Relaxed structures: Pnma ZrGe(010) on P63/mmc Ru(0001)

2 cells of ZrGe(010) on 12 of Ru(0001), with [001] along [11-20]; the film is strained by +0.0% and −1.0% in the plane and +0.9% along its normal. The learned potential PET-MAD placed the film on the substrate, for up to three pairs of terminations. DFT then relaxed up to 6 Å on each side of the interface, with the rest of the substrate held and the rest of the film rigid, and the same atoms of each slab alone.

The interface (24 Ge, 72 Ru and 24 Zr atoms), relaxed in r2SCAN+rVV10:
120
Lattice="-5.3983 0 0 0 -14.0253 0 0 0 35.84" pbc="T T F"
Ru -5.397 -12.468 6.577
Ru -2.698 -12.468 6.577
Ru -4.048 -10.131 6.577
Ru -1.349 -10.131 6.577
Ru -5.397 -7.793 6.577
Ru -2.698 -7.793 6.577
Ru -4.048 -5.455 6.577
Ru -1.349 -5.455 6.577
Ru -5.397 -3.118 6.577
Ru -2.698 -3.118 6.577
Ru -4.048 -0.78 6.577
Ru -1.349 -0.78 6.577
Ru -4.049 -13.246 8.629
Ru -1.349 -13.246 8.629
Ru -2.699 -10.908 8.629
Ru 0 -10.908 8.629
Ru -4.049 -8.571 8.629
Ru -1.349 -8.571 8.629
Ru -2.699 -6.233 8.629
Ru 0 -6.233 8.629
Ru -4.049 -3.896 8.629
Ru -1.349 -3.896 8.629
Ru -2.699 -1.558 8.629
Ru 0 -1.558 8.629
Ru -2.7 -12.468 10.781
Ru -0.001 -12.468 10.781
Ru -4.049 -10.13 10.781
Ru -1.35 -10.13 10.781
Ru -2.7 -7.793 10.781
Ru -0.001 -7.793 10.781
Ru -4.049 -5.455 10.781
Ru -1.35 -5.455 10.781
Ru -2.7 -3.118 10.781
Ru -0.001 -3.118 10.781
Ru -4.049 -0.78 10.781
Ru -1.35 -0.78 10.781
Ru -4.065 -13.244 12.916
Ru -1.354 -13.244 12.91
Ru -2.709 -10.899 12.916
Ru -0.014 -10.892 12.926
Ru -4.043 -8.568 12.919
Ru -1.358 -8.576 12.917
Ru -5.385 -6.239 12.911
Ru -2.683 -6.235 12.902
Ru -4.034 -3.879 12.915
Ru -1.333 -3.88 12.919
Ru -5.391 -1.552 12.913
Ru -2.695 -1.564 12.916
Ru -2.728 -12.459 14.982
Ru -0.028 -12.452 15.024
Ru -2.678 -7.787 15.043
Ru -0.012 -7.826 15.027
Ru -1.309 -5.454 15.023
Ru -4.01 -5.439 14.963
Ru -1.356 -0.799 15.009
Ru -4.084 -10.133 15.07
Ru -1.384 -10.123 15.084
Ru -5.35 -3.12 15.062
Ru -2.666 -3.12 15.056
Ru -4.036 -0.799 15.058
Ru -1.43 -13.272 17.043
Ru -5.312 -6.243 17.029
Ru -4.066 -13.257 17.088
Ru -2.792 -10.929 17.119
Ru -4.04 -8.51 17.122
Ru -2.653 -6.205 17.061
Ru -1.23 -3.939 17.15
Ru -0.013 -1.487 17.098
Ru -0.07 -10.938 17.208
Ru -1.337 -8.557 17.218
Ru -3.982 -3.923 17.155
Ru -2.713 -1.554 17.234
Ge -2.902 -13.889 19.186
Ge -1.747 -10.351 19.253
Ge -3.286 -7.106 19.267
Ge -2.304 -3.441 19.254
Zr -0.255 -12.987 19.391
Zr -0.729 -6.002 19.437
Zr -4.889 -2.583 19.416
Zr -4.459 -9.677 19.487
Ge -4.794 -7.621 21.348
Zr -3.14 -12.089 21.373
Ge -0.368 -11.158 21.419
Zr -1.937 -8.577 21.382
Zr -3.316 -5.067 21.361
Ge -0.513 -4.128 21.415
Zr -1.993 -1.555 21.355
Ge -4.744 -0.644 21.364
Ge -3.109 -14.01 23.32
Ge -2.037 -10.505 23.334
Ge -3.143 -6.999 23.314
Ge -2.102 -3.491 23.315
Zr -4.673 -2.562 23.349
Zr -0.513 -13.1 23.352
Zr -4.622 -9.575 23.352
Zr -0.56 -6.079 23.36
Zr -3.234 -12.069 25.29
Ge -0.417 -11.163 25.302
Zr -1.94 -8.56 25.287
Ge -4.754 -7.654 25.3
Zr -3.234 -5.056 25.29
Ge -0.417 -4.15 25.302
Zr -1.94 -1.547 25.287
Ge -4.754 -0.642 25.3
Ge -3.137 -14.016 27.227
Ge -2.038 -10.51 27.222
Ge -3.137 -7.004 27.227
Ge -2.038 -3.498 27.222
Zr -0.54 -13.096 27.273
Zr -4.635 -9.589 27.27
Zr -0.54 -6.083 27.273
Zr -4.635 -2.577 27.27
Zr -3.356 -12.035 29.037
Zr -1.821 -8.537 29.039
Zr -3.356 -5.022 29.037
Zr -1.821 -1.524 29.039
Ge -0.671 -11.108 29.313
Ge -4.501 -7.602 29.319
Ge -0.671 -4.096 29.313
Ge -4.501 -0.589 29.319

The strained slab of Pnma ZrGe(010) alone (24 Ge and 24 Zr atoms), relaxed in r2SCAN+rVV10:
48
Lattice="-5.3983 0 0 0 -14.0253 0 0 0 23.04" pbc="T T F"
Ge -1.766 -10.556 6.518
Ge -3.366 -7.05 6.518
Ge -1.766 -3.543 6.518
Ge -3.365 -0.037 6.518
Zr -0.639 -13.147 6.8
Zr -4.493 -9.641 6.8
Zr -0.639 -6.135 6.8
Zr -4.493 -2.628 6.8
Zr -3.23 -12.096 8.537
Zr -1.899 -8.591 8.537
Zr -3.23 -5.084 8.537
Zr -1.899 -1.578 8.537
Ge -0.409 -11.177 8.607
Ge -4.721 -7.671 8.607
Ge -0.409 -4.165 8.607
Ge -4.721 -0.658 8.607
Zr -0.52 -13.115 10.546
Ge -2.021 -10.521 10.528
Zr -4.609 -9.609 10.546
Ge -3.108 -7.014 10.527
Zr -0.52 -6.102 10.546
Ge -2.021 -3.509 10.528
Zr -4.609 -2.596 10.546
Ge -3.108 -0.001 10.527
Zr -3.211 -12.084 12.485
Ge -0.394 -11.178 12.497
Zr -1.917 -8.575 12.482
Ge -4.731 -7.67 12.495
Zr -3.211 -5.071 12.485
Ge -0.394 -4.165 12.497
Zr -1.917 -1.562 12.482
Ge -4.731 -0.657 12.495
Ge -2.015 -10.525 14.417
Ge -3.114 -7.019 14.421
Ge -2.015 -3.513 14.417
Ge -3.114 -0.006 14.421
Zr -0.517 -13.111 14.468
Zr -4.612 -9.605 14.465
Zr -0.517 -6.098 14.468
Zr -4.612 -2.592 14.465
Zr -3.333 -12.05 16.232
Zr -1.798 -8.552 16.234
Zr -3.333 -5.037 16.232
Zr -1.798 -1.54 16.234
Ge -0.648 -11.124 16.508
Ge -4.477 -7.617 16.514
Ge -0.648 -4.111 16.508
Ge -4.478 -0.604 16.514

The interface (24 Ge, 72 Ru and 24 Zr atoms), relaxed in r2SCAN+rVV10:
120
Lattice="-5.3983 0 0 0 -14.0253 0 0 0 38.4" pbc="T T F"
Ru -5.397 -12.468 7.137
Ru -2.698 -12.468 7.137
Ru -4.048 -10.131 7.137
Ru -1.349 -10.131 7.137
Ru -5.397 -7.793 7.137
Ru -2.698 -7.793 7.137
Ru -4.048 -5.455 7.137
Ru -1.349 -5.455 7.137
Ru -5.397 -3.118 7.137
Ru -2.698 -3.118 7.137
Ru -4.048 -0.78 7.137
Ru -1.349 -0.78 7.137
Ru -4.049 -13.246 9.189
Ru -1.349 -13.246 9.189
Ru -2.699 -10.908 9.189
Ru 0 -10.908 9.189
Ru -4.049 -8.571 9.189
Ru -1.349 -8.571 9.189
Ru -2.699 -6.233 9.189
Ru 0 -6.233 9.189
Ru -4.049 -3.896 9.189
Ru -1.349 -3.896 9.189
Ru -2.699 -1.558 9.189
Ru 0 -1.558 9.189
Ru -2.7 -12.468 11.341
Ru -0.001 -12.468 11.341
Ru -4.049 -10.13 11.341
Ru -1.35 -10.13 11.341
Ru -2.7 -7.793 11.341
Ru -0.001 -7.793 11.341
Ru -4.049 -5.455 11.341
Ru -1.35 -5.455 11.341
Ru -2.7 -3.118 11.341
Ru -0.001 -3.118 11.341
Ru -4.049 -0.78 11.341
Ru -1.35 -0.78 11.341
Ru -4.047 -13.236 13.477
Ru -1.35 -13.232 13.47
Ru -2.699 -10.907 13.474
Ru 0 -10.903 13.473
Ru -4.054 -8.568 13.486
Ru -1.349 -8.571 13.484
Ru -2.7 -6.222 13.476
Ru -0.005 -6.23 13.462
Ru -4.038 -3.9 13.47
Ru -1.364 -3.898 13.47
Ru -2.702 -1.568 13.468
Ru -5.397 -1.547 13.489
Ru -5.394 -3.164 15.549
Ru -5.391 -12.468 15.602
Ru -2.697 -12.465 15.614
Ru -4.052 -10.155 15.596
Ru -1.343 -10.149 15.606
Ru -2.697 -7.765 15.555
Ru -0.004 -7.777 15.627
Ru -4.064 -5.453 15.614
Ru -1.345 -5.454 15.621
Ru -2.703 -3.131 15.617
Ru -4.017 -0.761 15.585
Ru -1.384 -0.759 15.569
Ru -0.026 -1.598 17.491
Ru -4 -8.617 17.623
Ru -1.306 -13.264 17.682
Ru -4.08 -13.208 17.741
Ru -5.393 -10.884 17.674
Ru -2.707 -10.925 17.657
Ru -1.381 -8.606 17.666
Ru 0 -6.177 17.713
Ru -2.709 -6.133 17.674
Ru -4.062 -3.896 17.687
Ru -1.323 -3.881 17.669
Ru -2.675 -1.604 17.741
Ge -2.684 -7.567 19.606
Ge -2.633 -0.031 19.667
Zr -5.331 -8.236 19.842
Zr -5.221 -1.038 19.846
Zr -3.886 -5.693 21.438
Ge -5.365 -3.242 21.39
Ge -5.38 -10.276 21.506
Ge -1.139 -6.433 21.489
Ge -1.161 -13.434 21.568
Zr -2.581 -2.174 21.554
Zr -3.934 -12.673 21.658
Zr -2.592 -9.244 21.692
Zr -5.319 -8.169 23.517
Ge -2.72 -7.227 23.487
Zr -1.192 -4.643 23.513
Ge -3.801 -3.757 23.45
Zr -5.314 -1.195 23.499
Ge -2.727 -0.265 23.519
Zr -1.244 -11.655 23.576
Ge -3.843 -10.745 23.56
Ge -1.073 -13.596 25.479
Zr -3.881 -12.697 25.479
Ge -0.019 -10.091 25.477
Zr -2.609 -9.194 25.477
Ge -1.073 -6.583 25.479
Zr -3.881 -5.684 25.479
Ge -0.019 -3.079 25.477
Zr -2.609 -2.181 25.477
Ge -3.806 -10.766 27.41
Zr -5.281 -8.144 27.422
Ge -2.68 -7.237 27.421
Ge -3.806 -3.754 27.41
Zr -5.281 -1.131 27.422
Ge -2.68 -0.224 27.421
Zr -1.187 -11.679 27.479
Zr -1.187 -4.667 27.479
Zr -3.954 -12.722 29.267
Zr -2.592 -9.233 29.293
Zr -3.954 -5.709 29.267
Zr -2.592 -2.22 29.293
Ge -5.329 -9.862 29.537
Ge -5.329 -2.85 29.537
Ge -1.166 -13.757 29.553
Ge -1.166 -6.745 29.553
Zr -1.26 -11.579 31.045
Zr -1.26 -4.567 31.045
Ge -3.92 -10.894 31.369
Ge -3.92 -3.881 31.369

The strained slab of Pnma ZrGe(010) alone (24 Ge and 24 Zr atoms), relaxed in r2SCAN+rVV10:
48
Lattice="-5.3983 0 0 0 -14.0253 0 0 0 25.6" pbc="T T F"
Ge -2.607 -7.425 6.887
Ge -2.607 -0.412 6.887
Zr -5.261 -8.135 7.179
Zr -5.261 -1.123 7.179
Ge -1.186 -13.429 8.72
Ge -5.37 -10.258 8.729
Ge -1.186 -6.417 8.72
Ge -5.37 -3.246 8.729
Zr -3.94 -12.796 8.948
Zr -3.94 -5.783 8.948
Zr -2.584 -9.216 8.99
Zr -2.584 -2.204 8.99
Zr -1.203 -11.709 10.838
Ge -3.817 -10.798 10.826
Zr -5.322 -8.214 10.814
Zr -1.203 -4.697 10.838
Ge -3.817 -3.786 10.826
Zr -5.322 -1.202 10.814
Ge -2.702 -7.282 10.862
Ge -2.702 -0.27 10.862
Ge -1.083 -13.633 12.8
Zr -3.89 -12.734 12.8
Ge -0.029 -10.129 12.798
Zr -2.619 -9.231 12.799
Ge -1.083 -6.62 12.8
Zr -3.89 -5.722 12.8
Ge -0.029 -3.116 12.798
Zr -2.619 -2.218 12.799
Ge -3.816 -10.804 14.732
Zr -5.291 -8.181 14.743
Ge -2.69 -7.274 14.742
Ge -3.816 -3.791 14.732
Zr -5.291 -1.168 14.743
Ge -2.69 -0.262 14.742
Zr -1.197 -11.717 14.8
Zr -1.197 -4.704 14.8
Zr -3.964 -12.759 16.588
Zr -2.602 -9.27 16.614
Zr -3.964 -5.747 16.588
Zr -2.602 -2.258 16.614
Ge -1.176 -13.795 16.874
Ge -5.339 -9.9 16.858
Ge -1.176 -6.782 16.874
Ge -5.339 -2.887 16.858
Zr -1.27 -11.617 18.366
Zr -1.27 -4.604 18.366
Ge -3.93 -10.931 18.69
Ge -3.93 -3.918 18.69
